Relaxed crystal structures

Li2MnSnSe4 (I-4), relaxed in r2SCAN+rVV10:
{"group": "I-4", "cell": {"a": 5.917, "c": 11.459}, "sites": [["Li", "2a", 0, 0, 0], ["Li", "2c", 0, 0.5, 0.25], ["Mn", "2b", 0, 0, 0.5], ["Sn", "2d", 0, 0.5, 0.75], ["Se", "8g", 0.2491, 0.2518, 0.6226]]}

BaMnSn (P4/nmm), relaxed in r2SCAN+rVV10:
{"group": "P4/nmm", "origin": 1, "cell": {"a": 4.796, "c": 7.977}, "sites": [["Mn", "2a", 0, 0, 0], ["Sn", "2c", 0, 0.5, 0.1958], ["Ba", "2c", 0, 0.5, 0.6746]]}

Rb2Mn3SnAs4 (C222), relaxed in r2SCAN+rVV10:
{"group": "C222", "cell": {"a": 5.961, "b": 14.466, "c": 5.959}, "sites": [["Sn", "2a", 0, 0, 0], ["Mn", "2b", 0, 0.5, 0], ["Mn", "2c", 0.5, 0, 0.5], ["Mn", "2d", 0, 0, 0.5], ["As", "8l", 0.2572, 0.1051, 0.2578], ["Rb", "4k", 0.25, 0.25, 0.757]]}

Rb2Mn3SnAs4 (Cm), relaxed in r2SCAN+rVV10:
{"group": "Cm", "cell": {"a": 15.144, "b": 4.217, "c": 8.374, "beta": 105.99}, "sites": [["Sn", "2a", 0, 0, 0], ["Mn", "2a", -0.0223, 0, 0.4902], ["Mn", "2a", -0.0124, 0.5, 0.2635], ["Mn", "2a", -0.0103, 0.5, 0.7258], ["As", "2a", 0.0924, 0, 0.3126], ["As", "2a", 0.0947, 0, 0.7821], ["As", "2a", 0.885, 0.5, 0.9421], ["As", "2a", 0.8807, 0.5, 0.4422], ["Rb", "2a", 0.2402, 0.5, 0.1283], ["Rb", "2a", 0.2407, 0.5, 0.6147]]}

K2Mn3SnAs4 (Cm), relaxed in r2SCAN+rVV10:
{"group": "Cm", "cell": {"a": 14.709, "b": 4.189, "c": 8.308, "beta": 106.23}, "sites": [["Sn", "2a", 0, 0, 0], ["Mn", "2a", -0.022, 0, 0.491], ["Mn", "2a", -0.0128, 0.5, 0.2629], ["Mn", "2a", -0.0097, 0.5, 0.727], ["As", "2a", 0.0964, 0, 0.3151], ["As", "2a", 0.0996, 0, 0.7841], ["As", "2a", 0.8802, 0.5, 0.9398], ["As", "2a", 0.8769, 0.5, 0.4415], ["K", "2a", 0.241, 0.5, 0.1324], ["K", "2a", 0.2409, 0.5, 0.6125]]}

Ba2Mn2SnAs4 (P-4m2), relaxed in r2SCAN+rVV10:
{"group": "P-4m2", "cell": {"a": 4.123, "c": 13.637}, "sites": [["Mn", "1a", 0, 0, 0], ["Mn", "1b", 0.5, 0.5, 0], ["Sn", "1c", 0.5, 0.5, 0.5], ["As", "2g", 0, 0.5, 0.1086], ["As", "2g", 0, 0.5, 0.3779], ["Ba", "2g", 0, 0.5, 0.7533]]}
